Relaxed structures: P4/nmm LiOH(001) on Pmc21 AlInN2(100) [wurtzite (11-20)]

5 cells of LiOH(001) on 2 of AlInN2(100), with [2-10] along [01-1]; the film is strained by +4.0% and −3.1% in the plane and +0.0% along its normal. The learned potential PET-MAD placed the film on the substrate, for up to three pairs of terminations. DFT then relaxed up to 6 Å on each side of the interface, with the rest of the substrate held and the rest of the film rigid, and the same atoms of each slab alone.

The interface (24 Al, 50 H, 24 In, 50 Li, 48 N and 50 O atoms), relaxed in r2SCAN+rVV10:
246
Lattice="5.3682 5.7621 0 -5.3682 5.7621 0 0 0 51.84" pbc="T T F"
N -0.557 1.071 6.663
N -3.243 4.695 6.666
N 2.125 4.695 6.666
In 0.07 4.851 6.703
In -2.613 6.677 6.705
In 2.756 6.677 6.705
N -0.557 6.833 6.663
In 0.07 10.613 6.703
Al -0.011 1.952 8.225
N 1.869 2.113 8.209
N -0.814 3.653 8.208
Al -2.695 3.813 8.225
Al 2.674 3.813 8.225
Al -0.011 7.714 8.225
N 1.869 7.875 8.209
N -0.813 9.415 8.208
N -0.51 1.095 9.891
N -3.193 4.669 9.893
N 2.176 4.669 9.893
In -0.009 4.753 9.889
In -2.694 6.772 9.888
In 2.675 6.772 9.888
N -0.51 6.857 9.891
In -0.009 10.515 9.889
Al 0.011 1.957 11.524
N 1.888 2.109 11.524
N -0.796 3.653 11.524
Al -2.673 3.805 11.524
Al 2.695 3.805 11.524
Al 0.011 7.719 11.524
N 1.888 7.871 11.524
N -0.796 9.415 11.524
N -0.499 1.093 13.168
N -3.183 4.669 13.168
In 0.004 4.748 13.168
N 2.185 4.669 13.168
In -2.68 6.776 13.168
In 2.688 6.776 13.168
N -0.499 6.855 13.168
In 0.004 10.511 13.168
Al 0.011 1.957 14.812
N 1.888 2.109 14.812
N -0.796 3.653 14.812
Al -2.673 3.805 14.812
Al 2.695 3.805 14.812
Al 0.011 7.719 14.812
N 1.888 7.871 14.812
N -0.796 9.415 14.812
N -0.499 1.093 16.456
N -3.183 4.669 16.456
In 0.004 4.748 16.456
N 2.185 4.669 16.456
In -2.68 6.776 16.456
In 2.688 6.776 16.456
N -0.499 6.855 16.456
In 0.004 10.511 16.456
Al 0.011 1.957 18.1
N 1.888 2.109 18.1
N -0.796 3.653 18.1
Al -2.673 3.805 18.1
Al 2.695 3.805 18.1
Al 0.011 7.719 18.1
N 1.888 7.871 18.1
N -0.796 9.415 18.1
N -0.499 1.093 19.744
N -3.183 4.669 19.744
In 0.004 4.748 19.744
N 2.185 4.669 19.744
In -2.68 6.776 19.744
In 2.688 6.776 19.744
N -0.499 6.855 19.744
In 0.004 10.511 19.744
Al 0.015 1.959 21.374
N 1.899 2.091 21.409
N -0.795 3.662 21.394
Al -2.673 3.807 21.391
Al 2.697 3.801 21.357
Al 0.012 7.719 21.373
N 1.895 7.869 21.407
N -0.787 9.417 21.392
N 2.149 4.725 22.909
N -0.501 1.071 22.976
In -0.012 4.769 23.037
N -0.537 6.871 23
N -3.171 4.648 23.068
In -2.705 6.779 23.116
In 2.662 6.814 23.109
In 0.005 10.504 23.052
Al 2.644 3.894 24.516
Al 0.129 1.811 24.592
N -0.76 3.479 24.618
Al -0.087 7.869 24.56
Al -2.667 3.694 24.663
N 1.94 2.181 24.787
N 1.762 7.812 24.819
N -0.861 9.581 24.771
H -0.398 4.014 25.406
H 4.858 5.378 25.419
H 1.816 6.039 25.365
H -2.067 7.376 25.575
O 1.961 5.128 25.74
O -0.313 0.51 25.867
O -1.122 7.143 25.941
O -2.716 4.332 26.296
H 1.215 2.643 26.505
Li 2.094 8.381 26.837
Li -1.11 9.063 26.789
Li -4.318 4.902 26.916
Li 3.357 5.861 26.869
Li -2.095 5.862 27.056
O 0.673 2.902 27.285
Li -1.119 3.582 27.271
Li 0.086 6.965 27.296
Li 1.294 4.589 27.439
Li -0.039 1.279 27.617
O 0.481 8.746 27.783
O 3.456 7.508 27.925
O 3.088 4.183 28.072
O -0.413 5.395 28.111
O -3.725 6.273 28.269
Li 2.066 2.45 28.518
H 0.505 8.928 28.725
H 3.117 7.389 28.818
H 3.569 4.406 28.877
H -3.43 5.757 29.027
H -0.501 5.3 29.062
H -2.575 3.935 29.414
H 1.628 6.238 29.421
H -1.254 7.455 29.438
H 0.334 3.001 29.453
H -0.128 11.165 29.463
O 0.648 2.935 30.365
O -2.573 4.088 30.365
O 1.722 6.392 30.365
O -1.499 7.545 30.365
O -0.425 11.002 30.365
Li 0.111 1.207 31.166
Li -0.963 3.51 31.24
Li -4.184 4.662 31.24
Li 1.185 4.664 31.166
Li -2.036 5.817 31.166
Li 3.332 5.815 31.24
Li 0.111 6.967 31.24
Li -3.11 8.12 31.24
Li 2.259 8.122 31.166
Li -0.962 9.274 31.166
O -1.499 1.782 32.041
O 2.795 4.087 32.041
O -0.426 5.239 32.041
O -3.647 6.392 32.041
O 0.648 8.697 32.041
H -1.499 1.781 33.005
H 2.796 4.086 33.005
H -0.425 5.239 33.005
H -3.646 6.391 33.005
H 0.648 8.696 33.005
H 0.649 2.935 33.486
H -2.571 4.088 33.486
H 1.723 6.393 33.486
H -1.498 7.545 33.486
H -0.424 11.002 33.486
O 0.648 2.935 34.45
O -2.573 4.088 34.45
O 1.722 6.392 34.45
O -1.499 7.545 34.45
O -0.425 11.002 34.45
Li 0.111 1.207 35.251
Li -0.963 3.51 35.325
Li -4.184 4.662 35.325
Li 1.185 4.664 35.251
Li -2.036 5.817 35.251
Li 3.332 5.815 35.325
Li 0.111 6.967 35.325
Li -3.11 8.12 35.325
Li 2.259 8.122 35.251
Li -0.962 9.274 35.251
O -1.499 1.782 36.126
O 2.795 4.087 36.126
O -0.426 5.239 36.126
O -3.647 6.392 36.126
O 0.648 8.697 36.126
H -1.499 1.781 37.09
H 2.796 4.086 37.09
H -0.425 5.239 37.09
H -3.646 6.391 37.09
H 0.648 8.696 37.09
H 0.649 2.935 37.572
H -2.571 4.088 37.572
H 1.723 6.393 37.572
H -1.498 7.545 37.572
H -0.424 11.002 37.572
O 0.648 2.935 38.536
O -2.573 4.088 38.536
O 1.722 6.392 38.536
O -1.499 7.545 38.536
O -0.425 11.002 38.536
Li 0.111 1.207 39.336
Li 1.185 4.664 39.336
Li -2.036 5.817 39.336
Li 2.259 8.122 39.336
Li -0.962 9.274 39.336
Li -0.963 3.51 39.411
Li -4.184 4.662 39.411
Li 3.332 5.815 39.411
Li 0.111 6.967 39.411
Li -3.11 8.12 39.411
O -1.499 1.782 40.211
O 2.795 4.087 40.211
O -0.426 5.239 40.211
O -3.647 6.392 40.211
O 0.648 8.697 40.211
H -1.505 1.777 41.17
H 2.789 4.081 41.17
H -0.432 5.234 41.17
H -3.652 6.386 41.17
H 0.642 8.691 41.17
H 0.636 2.928 41.642
H -2.585 4.081 41.642
H 1.71 6.386 41.642
H -1.511 7.538 41.642
H -0.437 10.995 41.642
O 0.646 2.936 42.601
O -2.575 4.088 42.601
O 1.719 6.393 42.601
O -1.501 7.546 42.601
O -0.428 11.003 42.601
Li 0.107 1.209 43.39
Li 1.181 4.667 43.39
Li -2.04 5.819 43.39
Li 2.255 8.124 43.39
Li -0.966 9.276 43.39
Li -0.967 3.512 43.489
Li -4.188 4.665 43.489
Li 3.328 5.817 43.489
Li 0.107 6.969 43.489
Li -3.114 8.122 43.489
O -1.502 1.784 44.277
O 2.792 4.089 44.277
O -0.429 5.241 44.277
O -3.649 6.394 44.277
O 0.645 8.699 44.277
H -1.505 1.776 45.233
H 2.789 4.081 45.233
H -0.431 5.234 45.233
H -3.652 6.386 45.233
H 0.642 8.691 45.233

The strained slab of P4/nmm LiOH(001) alone (50 H, 50 Li and 50 O atoms), relaxed in r2SCAN+rVV10:
150
Lattice="5.3682 5.7621 0 -5.3682 5.7621 0 0 0 33.6" pbc="T T F"
H 0.632 2.918 6.832
H -2.587 4.069 6.831
H 1.707 6.377 6.831
H -1.516 7.529 6.83
H -0.439 10.988 6.831
O 0.632 2.92 7.79
O -2.589 4.072 7.789
O 1.706 6.378 7.789
O -1.516 7.53 7.788
O -0.441 10.988 7.789
Li 0.096 1.192 8.574
Li 1.17 4.649 8.572
Li -2.051 5.801 8.57
Li 2.243 8.106 8.572
Li -0.978 9.26 8.57
Li -0.978 3.497 8.675
Li -4.199 4.649 8.673
Li 3.316 5.802 8.673
Li 0.095 6.955 8.672
Li -3.125 8.106 8.674
O -1.514 1.768 9.463
O 2.781 4.074 9.462
O -0.44 5.226 9.462
O -3.66 6.378 9.462
O 0.633 8.683 9.461
H -1.528 1.761 10.424
H 2.771 4.067 10.422
H -0.452 5.22 10.422
H -3.67 6.369 10.423
H 0.62 8.677 10.422
H 0.627 2.936 10.921
H -2.593 4.089 10.921
H 1.7 6.394 10.921
H -1.519 7.547 10.921
H -0.446 11.005 10.921
O 0.638 2.944 11.881
O -2.583 4.096 11.881
O 1.712 6.401 11.881
O -1.509 7.554 11.881
O -0.435 11.011 11.881
Li 0.101 1.216 12.681
Li 1.175 4.673 12.681
Li -2.046 5.825 12.681
Li 2.249 8.13 12.681
Li -0.972 9.283 12.681
Li -0.973 3.519 12.756
Li -4.194 4.671 12.756
Li 3.322 5.824 12.756
Li 0.101 6.976 12.756
Li -3.12 8.128 12.756
O -1.51 1.791 13.556
O 2.785 4.096 13.556
O -0.436 5.248 13.556
O -3.657 6.401 13.556
O 0.638 8.706 13.556
H -1.509 1.79 14.52
H 2.785 4.095 14.52
H -0.436 5.247 14.52
H -3.656 6.4 14.52
H 0.638 8.704 14.52
H 0.639 2.944 15.002
H -2.582 4.096 15.002
H 1.713 6.401 15.002
H -1.508 7.554 15.002
H -0.434 11.011 15.002
O 0.638 2.944 15.966
O -2.583 4.096 15.966
O 1.712 6.401 15.966
O -1.509 7.554 15.966
O -0.435 11.011 15.966
Li 0.101 1.216 16.767
Li -0.973 3.519 16.841
Li -4.194 4.671 16.841
Li 1.175 4.673 16.767
Li -2.046 5.825 16.767
Li 3.322 5.824 16.841
Li 0.101 6.976 16.841
Li -3.12 8.128 16.841
Li 2.249 8.13 16.767
Li -0.972 9.283 16.767
O -1.51 1.791 17.642
O 2.785 4.096 17.642
O -0.436 5.248 17.642
O -3.657 6.401 17.642
O 0.638 8.706 17.642
H -1.509 1.79 18.606
H 2.785 4.095 18.606
H -0.436 5.247 18.606
H -3.656 6.4 18.606
H 0.638 8.704 18.606
H 0.639 2.944 19.087
H -2.582 4.096 19.087
H 1.713 6.401 19.087
H -1.508 7.554 19.087
H -0.434 11.011 19.087
O 0.638 2.944 20.051
O -2.583 4.096 20.051
O 1.712 6.401 20.051
O -1.509 7.554 20.051
O -0.435 11.011 20.051
Li 0.101 1.216 20.852
Li -0.973 3.519 20.926
Li -4.194 4.671 20.926
Li 1.175 4.673 20.852
Li -2.046 5.825 20.852
Li 3.322 5.824 20.926
Li 0.101 6.976 20.926
Li -3.12 8.128 20.926
Li 2.249 8.13 20.852
Li -0.972 9.283 20.852
O -1.51 1.791 21.727
O 2.785 4.096 21.727
O -0.436 5.248 21.727
O -3.657 6.401 21.727
O 0.638 8.706 21.727
H -1.515 1.785 22.686
H 2.779 4.09 22.686
H -0.442 5.243 22.686
H -3.663 6.395 22.686
H 0.632 8.7 22.686
H 0.626 2.937 23.157
H -2.595 4.09 23.157
H 1.7 6.394 23.157
H -1.521 7.547 23.157
H -0.448 11.004 23.157
O 0.636 2.945 24.117
O -2.585 4.097 24.117
O 1.709 6.402 24.117
O -1.512 7.555 24.117
O -0.438 11.012 24.117
Li 0.097 1.218 24.906
Li 1.171 4.675 24.906
Li -2.05 5.828 24.906
Li 2.244 8.133 24.906
Li -0.976 9.285 24.906
Li -0.977 3.521 25.005
Li -4.198 4.673 25.005
Li 3.317 5.826 25.005
Li 0.097 6.978 25.005
Li -3.124 8.13 25.005
O -1.512 1.793 25.792
O 2.782 4.098 25.792
O -0.439 5.25 25.792
O -3.66 6.403 25.792
O 0.635 8.707 25.792
H -1.515 1.785 26.749
H 2.779 4.09 26.749
H -0.442 5.242 26.749
H -3.662 6.395 26.749
H 0.632 8.7 26.749

The interface (24 Al, 50 H, 24 In, 50 Li, 48 N and 50 O atoms), relaxed in r2SCAN+rVV10:
246
Lattice="5.3682 5.7621 0 -5.3682 5.7621 0 0 0 53.76" pbc="T T F"
N 1.823 2.096 7.381
N -0.86 3.668 7.38
N 1.823 7.858 7.381
N -0.86 9.431 7.38
Al 0.074 2.176 7.695
Al -2.609 3.588 7.695
Al 2.759 3.588 7.695
Al 0.074 7.938 7.695
In -0.026 4.79 8.966
In -2.71 6.738 8.965
In 2.658 6.738 8.965
In -0.026 10.552 8.966
N -0.536 1.093 9.088
N -3.219 4.671 9.088
N 2.15 4.671 9.088
N -0.536 6.856 9.088
Al 0.015 1.969 10.724
N 1.902 2.084 10.676
N -0.781 3.679 10.675
Al -2.668 3.794 10.724
Al 2.7 3.794 10.724
Al 0.015 7.731 10.724
N 1.902 7.846 10.676
N -0.781 9.441 10.675
N -0.499 1.093 12.337
N -3.183 4.669 12.337
In 0.004 4.748 12.337
N 2.185 4.669 12.337
In -2.68 6.776 12.337
In 2.688 6.776 12.337
N -0.499 6.855 12.337
In 0.004 10.511 12.337
Al 0.011 1.957 13.981
N 1.888 2.109 13.981
N -0.796 3.653 13.981
Al -2.673 3.805 13.981
Al 2.695 3.805 13.981
Al 0.011 7.719 13.981
N 1.888 7.871 13.981
N -0.796 9.415 13.981
N -0.499 1.093 15.625
N -3.183 4.669 15.625
In 0.004 4.748 15.625
N 2.185 4.669 15.625
In -2.68 6.776 15.625
In 2.688 6.776 15.625
N -0.499 6.855 15.625
In 0.004 10.511 15.625
Al 0.011 1.957 17.269
N 1.888 2.109 17.269
N -0.796 3.653 17.269
Al -2.673 3.805 17.269
Al 2.695 3.805 17.269
Al 0.011 7.719 17.269
N 1.888 7.871 17.269
N -0.796 9.415 17.269
N -0.499 1.093 18.913
N -3.183 4.669 18.913
In 0.004 4.748 18.913
N 2.185 4.669 18.913
In -2.68 6.776 18.913
In 2.688 6.776 18.913
N -0.499 6.855 18.913
In 0.004 10.511 18.913
Al 0.011 1.957 20.557
N 1.888 2.109 20.557
N -0.796 3.653 20.557
Al -2.673 3.805 20.557
Al 2.695 3.805 20.557
Al 0.011 7.719 20.557
N 1.888 7.871 20.557
N -0.796 9.415 20.557
N -0.525 1.091 22.155
N -3.191 4.675 22.177
N 2.175 4.67 22.168
In 0.002 4.759 22.199
In -2.688 6.781 22.238
In 2.651 6.777 22.212
N -0.51 6.864 22.209
In -0.007 10.513 22.2
Al 0.019 1.968 23.742
Al -2.659 3.814 23.821
Al 2.652 3.836 23.85
N 1.876 2.115 23.904
N -0.785 3.648 23.872
Al -0.059 7.747 23.875
N 1.846 7.893 23.875
N -0.826 9.462 23.872
N -0.561 0.922 25.215
N 2.009 4.757 25.332
N -3.06 4.673 25.409
In -0.087 4.937 25.435
In 2.673 6.716 25.429
In 0.206 10.443 25.443
N -0.63 7.004 25.529
In -2.804 6.803 25.64
H -0.134 1.391 26.017
H -0.29 8.402 26.581
H -2.593 2.947 26.727
H -1.962 4.73 26.84
H 2.135 4.264 26.935
O -0.109 9.177 27.209
O 2.888 7.895 27.276
O -4.018 6.666 27.434
O -1.184 4.872 27.473
Li -0.619 6.809 27.763
O 2.093 4.156 27.934
Li -0.408 1.393 28.111
Li 0.61 10.747 28.198
Li 1.309 8.332 28.31
Li -1.561 9.436 28.443
Li 1.711 2.425 28.497
Li 2.556 5.874 28.531
Li -1.752 3.443 28.608
Li 0.425 4.599 28.596
Li -2.679 5.9 28.557
O 4.363 5.556 29.048
O 0.871 6.57 29.002
O -1.914 7.561 29.123
O -0.114 2.87 29.313
O -3.381 4.177 29.257
H 0.569 6.704 29.905
H 4.526 5.738 29.979
H -1.593 7.521 30.028
H -0.175 2.63 30.241
H -3.533 4.167 30.206
H 2.078 4.121 30.635
H -1.184 5.228 30.641
H -4.25 6.536 30.641
H 3.079 7.599 30.638
H -0.064 8.882 30.639
O 2.086 4.17 31.595
O -1.135 5.323 31.595
O -4.356 6.475 31.595
O 3.16 7.628 31.595
O -0.061 8.78 31.595
Li 1.549 2.442 32.396
Li -1.672 3.595 32.396
Li 2.623 5.9 32.396
Li -0.598 7.052 32.396
Li 0.475 10.509 32.396
Li -0.599 1.288 32.47
Li 0.475 4.745 32.47
Li -2.746 5.898 32.47
Li 1.549 8.203 32.47
Li -1.672 9.355 32.47
O -0.062 3.018 33.27
O -3.282 4.17 33.27
O 4.233 5.322 33.27
O 1.012 6.475 33.27
O -2.209 7.627 33.27
H -0.061 3.017 34.234
H -3.282 4.169 34.234
H 4.233 5.322 34.234
H 1.012 6.474 34.234
H -2.209 7.626 34.234
H 2.087 4.171 34.716
H -1.134 5.323 34.716
H -4.355 6.476 34.716
H 3.161 7.628 34.716
H -0.06 8.78 34.716
O 2.086 4.17 35.68
O -1.135 5.323 35.68
O -4.356 6.475 35.68
O 3.16 7.628 35.68
O -0.061 8.78 35.68
Li 1.549 2.442 36.481
Li -1.672 3.595 36.481
Li 2.623 5.9 36.481
Li -0.598 7.052 36.481
Li 0.475 10.509 36.481
Li -0.599 1.288 36.555
Li 0.475 4.745 36.555
Li -2.746 5.898 36.555
Li 1.549 8.203 36.555
Li -1.672 9.355 36.555
O -0.062 3.018 37.356
O -3.282 4.17 37.356
O 4.233 5.322 37.356
O 1.012 6.475 37.356
O -2.209 7.627 37.356
H -0.061 3.017 38.32
H -3.282 4.169 38.32
H 4.233 5.322 38.32
H 1.012 6.474 38.32
H -2.209 7.626 38.32
H 2.087 4.171 38.801
H -1.134 5.323 38.801
H -4.355 6.476 38.801
H 3.161 7.628 38.801
H -0.06 8.78 38.801
O 2.086 4.17 39.765
O -1.135 5.323 39.765
O -4.356 6.475 39.765
O 3.16 7.628 39.765
O -0.061 8.78 39.765
Li -0.599 1.288 40.641
Li 1.549 2.442 40.566
Li -1.672 3.595 40.566
Li 0.475 4.745 40.641
Li -2.746 5.898 40.641
Li 2.623 5.9 40.566
Li -0.598 7.052 40.566
Li 1.549 8.203 40.641
Li -1.672 9.355 40.641
Li 0.475 10.509 40.566
O -0.062 3.018 41.441
O -3.282 4.17 41.441
O 4.233 5.322 41.441
O 1.012 6.475 41.441
O -2.209 7.627 41.441
H -0.068 3.012 42.4
H -3.288 4.165 42.4
H 4.227 5.317 42.4
H 1.006 6.469 42.4
H -2.215 7.622 42.4
H 2.074 4.164 42.871
H -1.147 5.316 42.871
H -4.368 6.469 42.871
H 3.147 7.621 42.871
H -0.073 8.773 42.871
O 2.083 4.172 43.831
O -1.137 5.324 43.831
O -4.358 6.476 43.831
O 3.157 7.629 43.831
O -0.064 8.781 43.831
Li 1.545 2.445 44.62
Li -1.676 3.597 44.62
Li 2.619 5.902 44.62
Li -0.602 7.054 44.62
Li 0.471 10.512 44.62
Li -0.603 1.29 44.719
Li 0.471 4.747 44.719
Li -2.75 5.9 44.719
Li 1.545 8.205 44.719
Li -1.676 9.357 44.719
O -0.065 3.02 45.506
O -3.285 4.172 45.506
O 4.23 5.324 45.506
O 1.009 6.477 45.506
O -2.212 7.629 45.506
H -0.067 3.012 46.463
H -3.288 4.164 46.463
H 4.227 5.317 46.463
H 1.006 6.469 46.463
H -2.215 7.622 46.463
